Relaxed structures: P63/mmc AgCoO2(10-10) on I41/amd Mg2NF(001)

2 cells of AgCoO2(10-10) on 4 of Mg2NF(001), with [1-210] along [110]; the film is strained by +3.0% and −4.0% in the plane and +0.8% along its normal. The learned potential PET-MAD placed the film on the substrate, for up to three pairs of terminations. DFT then relaxed up to 6 Å on each side of the interface, with the rest of the substrate held and the rest of the film rigid, and the same atoms of each slab alone.

The interface (36 Ag, 36 Co, 32 F, 64 Mg, 32 N and 72 O atoms), relaxed in r2SCAN+rVV10:
272
Lattice="4.1561 4.1561 0 -8.3123 8.3123 0 0 0 56" pbc="T T F"
Mg 2.074 2.078 7.233
Mg -2.082 6.234 7.233
Mg 2.074 6.234 7.233
Mg -2.082 10.39 7.233
F -0.002 2.078 7.295
F -4.158 6.234 7.295
F -0.002 6.234 7.295
F -4.158 10.39 7.295
N -2.082 4.156 7.563
N 2.074 4.156 7.563
N -6.238 8.312 7.563
N -2.082 8.312 7.563
Mg -0.003 4.154 7.821
Mg 4.153 4.154 7.821
Mg -4.159 8.31 7.821
Mg -0.003 8.31 7.821
Mg -2.08 4.155 9.66
Mg 2.076 4.155 9.66
Mg -6.236 8.312 9.66
Mg -2.08 8.312 9.66
N -0.002 4.156 10.036
N 4.155 4.156 10.036
N -4.158 8.312 10.036
N -0.002 8.312 10.036
F 2.077 2.076 10.093
F -2.08 6.233 10.093
F 2.077 6.233 10.093
F -2.079 10.389 10.093
Mg -0.002 2.077 10.425
Mg -4.158 6.234 10.425
Mg -0.002 6.234 10.425
Mg -4.158 10.39 10.425
Mg 0 0 12.167
Mg -4.156 4.156 12.167
Mg 0 4.156 12.167
Mg -4.156 8.312 12.167
N 0 2.078 12.536
F -2.078 4.156 12.536
F 2.078 4.156 12.536
N -4.156 6.234 12.536
N 0 6.234 12.536
F -6.234 8.312 12.536
F -2.078 8.312 12.536
N -4.156 10.39 12.536
Mg -2.078 2.078 12.905
Mg 2.078 2.078 12.905
Mg -6.234 6.234 12.905
Mg -2.078 6.234 12.905
Mg 0 2.078 14.664
Mg -4.156 6.234 14.664
Mg 0 6.234 14.664
Mg -4.156 10.39 14.664
F 0 0 15.033
N -2.078 2.078 15.033
N 2.078 2.078 15.033
F -4.156 4.156 15.033
F 0 4.156 15.033
N -6.234 6.234 15.033
N -2.078 6.234 15.033
F -4.156 8.312 15.033
Mg -2.078 4.156 15.401
Mg 2.078 4.156 15.401
Mg -6.234 8.312 15.401
Mg -2.078 8.312 15.401
Mg -2.078 2.078 17.161
Mg 2.078 2.078 17.161
Mg -6.234 6.234 17.161
Mg -2.078 6.234 17.161
F 0 2.078 17.529
N -2.078 4.156 17.529
N 2.078 4.156 17.529
F -4.156 6.234 17.529
F 0 6.234 17.529
N -6.234 8.312 17.529
N -2.078 8.312 17.529
F -4.156 10.39 17.529
Mg 0 0 17.898
Mg -4.156 4.156 17.898
Mg 0 4.156 17.898
Mg -4.156 8.312 17.898
Mg -2.078 4.156 19.657
Mg 2.078 4.156 19.657
Mg -6.234 8.312 19.657
Mg -2.078 8.312 19.657
N 0 0 20.026
F -2.078 2.078 20.026
F 2.078 2.078 20.026
N -4.156 4.156 20.026
N 0 4.156 20.026
F -6.234 6.234 20.026
F -2.078 6.234 20.026
N -4.156 8.312 20.026
Mg 0 2.078 20.395
Mg -4.156 6.234 20.395
Mg 0 6.234 20.395
Mg -4.156 10.39 20.395
Mg -4.129 8.298 22.134
Mg -4.154 4.165 22.186
Mg -0.022 4.172 22.215
Mg -4.156 12.453 22.187
F -6.231 8.271 22.358
N -0.024 2.088 22.454
F 2.074 4.143 22.532
N -4.12 10.34 22.483
N -4.133 6.241 22.638
N -0.026 6.268 22.575
F -2.063 8.322 22.57
Mg -6.22 10.332 22.715
F -2.095 4.197 22.845
Mg -6.218 6.236 22.93
Mg 2.036 6.224 22.906
Mg -2.058 6.299 23.059
Mg 0.048 2.055 24.541
F -4.14 12.419 24.532
Mg -4.18 10.294 24.628
F -0.016 4.153 24.798
N -6.212 10.309 24.755
Mg -4.212 6.306 24.91
Mg 0.036 6.196 25.047
N 2.147 6.164 24.98
Mg 2.247 4.018 25.107
N -2.143 10.417 25.105
Mg -2.052 4.132 25.276
N -2.128 6.301 25.286
F -4.204 8.325 25.436
Mg -6.401 8.367 25.397
Mg -2.139 8.38 25.633
F -4.23 4.279 25.751
O 0.85 1.045 26.983
O 2.872 3.36 27.088
O -0.017 6.214 27.13
Ag -0.651 2.513 27.188
O -2.021 4.093 27.237
Ag 1.382 4.773 27.395
Co -1.745 5.873 27.728
Co 0.375 7.923 27.824
Co -5.931 10.017 27.898
Co -3.851 12.062 27.968
O -3.472 5.506 28.534
O -1.398 7.623 28.501
Ag -4.908 6.912 28.585
Ag -2.84 9.023 28.624
O -6.315 8.344 28.767
O -4.299 10.405 28.778
O 1.689 2.37 29.523
O 3.787 4.462 29.541
O -1.21 5.338 29.498
O 0.865 7.397 29.521
Ag 0.187 3.814 29.605
Ag 2.333 5.942 29.642
Co -2.891 4.936 30.289
Co -0.828 7.013 30.288
Co -7.026 9.037 30.37
Co -4.968 11.117 30.376
O -2.5 6.606 31.123
Ag -3.941 8.029 31.138
O -0.418 8.687 31.127
Ag -1.856 10.11 31.146
O -5.377 9.464 31.203
O -3.301 11.534 31.201
O 0.598 1.413 31.998
Ag -0.844 2.858 32.047
O 2.672 3.496 32.005
O -2.281 4.305 31.994
Ag 1.222 4.931 32.023
O -0.208 6.384 31.983
Co -1.88 5.979 32.822
Co 0.198 8.057 32.822
Co -6.038 10.131 32.818
Co -3.96 12.209 32.818
O -3.567 5.58 33.642
Ag -5.002 7.012 33.644
O -1.489 7.658 33.642
O -6.431 8.451 33.641
Ag -2.924 9.09 33.644
O -4.353 10.53 33.641
O 1.626 2.461 34.486
Ag 0.191 3.895 34.486
O 3.704 4.54 34.486
O -1.232 5.34 34.491
Ag 2.269 5.973 34.486
O 0.846 7.418 34.491
Co -2.919 4.94 35.312
Co -0.841 7.018 35.312
Co -7.077 9.092 35.308
Co -4.999 11.17 35.308
O -2.528 6.619 36.132
Ag -3.963 8.051 36.134
O -0.45 8.697 36.132
O -5.392 9.491 36.131
Ag -1.885 10.13 36.134
O -3.314 11.569 36.131
O 0.587 1.422 36.976
Ag -0.848 2.856 36.976
O 2.665 3.5 36.976
O -2.271 4.301 36.981
Ag 1.23 4.934 36.976
O -0.193 6.379 36.981
Co -1.88 5.979 37.802
Co 0.198 8.057 37.802
Co -6.038 10.131 37.798
Co -3.96 12.209 37.798
O -3.567 5.58 38.622
Ag -5.002 7.012 38.624
O -1.489 7.658 38.622
O -6.431 8.451 38.621
Ag -2.924 9.09 38.624
O -4.353 10.53 38.621
O 1.626 2.461 39.466
Ag 0.191 3.895 39.466
O 3.704 4.54 39.466
O -1.232 5.34 39.471
Ag 2.269 5.973 39.466
O 0.846 7.418 39.471
Co -2.919 4.94 40.292
Co -0.841 7.018 40.292
Co -7.077 9.092 40.288
Co -4.999 11.17 40.288
O -2.528 6.619 41.112
Ag -3.963 8.051 41.114
O -0.45 8.697 41.112
O -5.392 9.491 41.111
Ag -1.885 10.13 41.114
O -3.314 11.569 41.111
O 0.587 1.422 41.956
Ag -0.848 2.856 41.956
O 2.665 3.5 41.956
O -2.271 4.301 41.961
Ag 1.23 4.934 41.956
O -0.193 6.379 41.961
Co -1.88 5.979 42.782
Co 0.198 8.057 42.782
Co -6.038 10.131 42.778
Co -3.96 12.209 42.778
O -3.561 5.584 43.599
Ag -4.999 7.016 43.628
O -1.483 7.662 43.599
O -6.435 8.449 43.598
Ag -2.921 9.094 43.628
O -4.357 10.527 43.598
O 1.623 2.47 44.432
O 3.701 4.548 44.432
O -1.228 5.331 44.438
O 0.85 7.409 44.438
Ag 0.196 3.9 44.467
Ag 2.274 5.978 44.467
Co -7.096 9.108 45.247
Co -5.018 11.187 45.247
Co -2.904 4.927 45.251
Co -0.826 7.005 45.251
O -2.508 6.61 46.044
O -0.43 8.688 46.044
O -5.414 9.505 46.044
O -3.336 11.584 46.044
Ag -3.962 8.056 46.144
Ag -1.884 10.134 46.144
O 0.587 1.427 46.937
O 2.665 3.506 46.937
O -2.276 4.301 46.941
O -0.197 6.379 46.941
Ag -0.844 2.865 46.983
Ag 1.234 4.942 46.983
Co -1.944 6.045 47.703
Co 0.134 8.124 47.703
Co -5.98 10.07 47.699
Co -3.902 12.148 47.699
O -3.551 5.573 48.515
O -1.473 7.651 48.515
O -6.449 8.459 48.509
O -4.371 10.537 48.509
Ag -4.999 7.019 48.62
Ag -2.921 9.097 48.62

The strained slab of P63/mmc AgCoO2(10-10) alone (36 Ag, 36 Co and 72 O atoms), relaxed in r2SCAN+rVV10:
144
Lattice="4.1561 4.1561 0 -8.3123 8.3123 0 0 0 35.84" pbc="T T F"
Ag -0.798 2.809 7.073
Ag 1.28 4.887 7.073
O 0.648 1.363 7.208
O 2.726 3.441 7.208
O -2.243 4.255 7.211
O -0.165 6.333 7.211
Co -1.774 5.864 8.023
Co 0.304 7.942 8.023
Co -6.055 10.143 8.02
Co -3.977 12.221 8.02
O -3.518 5.529 8.78
Ag -4.954 6.964 8.758
O -1.44 7.607 8.78
O -6.389 8.399 8.776
Ag -2.875 9.042 8.758
O -4.311 10.477 8.776
Ag 0.242 3.847 9.545
Ag 2.32 5.925 9.545
O 1.693 2.394 9.667
O 3.771 4.473 9.667
O -1.21 5.299 9.669
O 0.869 7.377 9.669
Co -2.887 4.899 10.467
Co -0.809 6.978 10.467
Co -7.019 9.028 10.463
Co -4.941 11.106 10.463
O -2.479 6.569 11.287
Ag -3.914 8.002 11.268
O -0.401 8.647 11.287
O -5.348 9.435 11.283
Ag -1.836 10.08 11.268
O -3.27 11.513 11.283
O 0.643 1.366 12.118
Ag -0.797 2.806 12.085
O 2.721 3.444 12.118
O -2.236 4.249 12.121
Ag 1.281 4.884 12.085
O -0.158 6.327 12.121
Co -1.834 5.926 12.942
Co 0.244 8.005 12.942
Co -5.993 10.079 12.938
Co -3.914 12.157 12.938
O -3.521 5.528 13.762
Ag -4.956 6.96 13.764
O -1.443 7.606 13.762
O -6.385 8.399 13.76
Ag -2.878 9.038 13.764
O -4.307 10.477 13.76
O 1.672 2.409 14.606
Ag 0.237 3.842 14.606
O 3.75 4.487 14.606
O -1.186 5.288 14.611
Ag 2.315 5.921 14.606
O 0.892 7.366 14.611
Co -2.873 4.888 15.432
Co -0.795 6.965 15.432
Co -7.032 9.04 15.428
Co -4.954 11.118 15.428
O -2.482 6.567 16.252
Ag -3.917 7.999 16.254
O -0.404 8.645 16.252
O -5.346 9.438 16.25
Ag -1.839 10.077 16.254
O -3.268 11.517 16.25
O 0.633 1.37 17.096
Ag -0.802 2.804 17.096
O 2.711 3.448 17.096
O -2.225 4.249 17.101
Ag 1.276 4.881 17.096
O -0.147 6.327 17.101
Co -1.834 5.926 17.922
Co 0.244 8.005 17.922
Co -5.993 10.079 17.918
Co -3.914 12.157 17.918
O -3.521 5.528 18.742
Ag -4.956 6.96 18.744
O -1.443 7.606 18.742
O -6.385 8.399 18.741
Ag -2.878 9.038 18.744
O -4.307 10.477 18.741
O 1.672 2.409 19.586
Ag 0.237 3.842 19.586
O 3.75 4.487 19.586
O -1.186 5.288 19.591
Ag 2.315 5.921 19.586
O 0.892 7.366 19.591
Co -2.873 4.888 20.412
Co -0.795 6.965 20.412
Co -7.032 9.04 20.408
Co -4.954 11.118 20.408
O -2.482 6.567 21.232
Ag -3.917 7.999 21.234
O -0.404 8.645 21.232
O -5.346 9.438 21.231
Ag -1.839 10.077 21.234
O -3.268 11.517 21.231
O 0.633 1.37 22.076
Ag -0.802 2.804 22.076
O 2.711 3.448 22.076
O -2.225 4.249 22.081
Ag 1.276 4.881 22.076
O -0.147 6.327 22.081
Co -1.834 5.926 22.902
Co 0.244 8.005 22.902
Co -5.993 10.079 22.898
Co -3.914 12.157 22.898
O -3.515 5.532 23.719
Ag -4.953 6.964 23.748
O -1.437 7.61 23.719
O -6.389 8.397 23.718
Ag -2.875 9.042 23.748
O -4.311 10.475 23.718
O 1.669 2.417 24.552
Ag 0.242 3.848 24.587
O 3.747 4.495 24.552
O -1.182 5.279 24.558
Ag 2.32 5.926 24.587
O 0.896 7.357 24.558
Co -2.858 4.875 25.371
Co -0.78 6.953 25.371
Co -7.05 9.056 25.367
Co -4.972 11.134 25.367
O -2.462 6.558 26.164
O -0.384 8.636 26.164
O -5.368 9.453 26.164
O -3.29 11.531 26.164
Ag -3.917 8.004 26.264
Ag -1.839 10.082 26.264
O 0.633 1.375 27.056
Ag -0.798 2.812 27.102
O 2.711 3.454 27.056
O -2.23 4.248 27.061
Ag 1.28 4.89 27.102
O -0.152 6.327 27.061
Co -1.898 5.993 27.822
Co 0.18 8.072 27.822
Co -5.934 10.018 27.819
Co -3.856 12.096 27.819
O -3.505 5.521 28.635
O -1.427 7.599 28.635
O -6.403 8.406 28.629
O -4.325 10.485 28.629
Ag -4.953 6.966 28.74
Ag -2.875 9.044 28.74
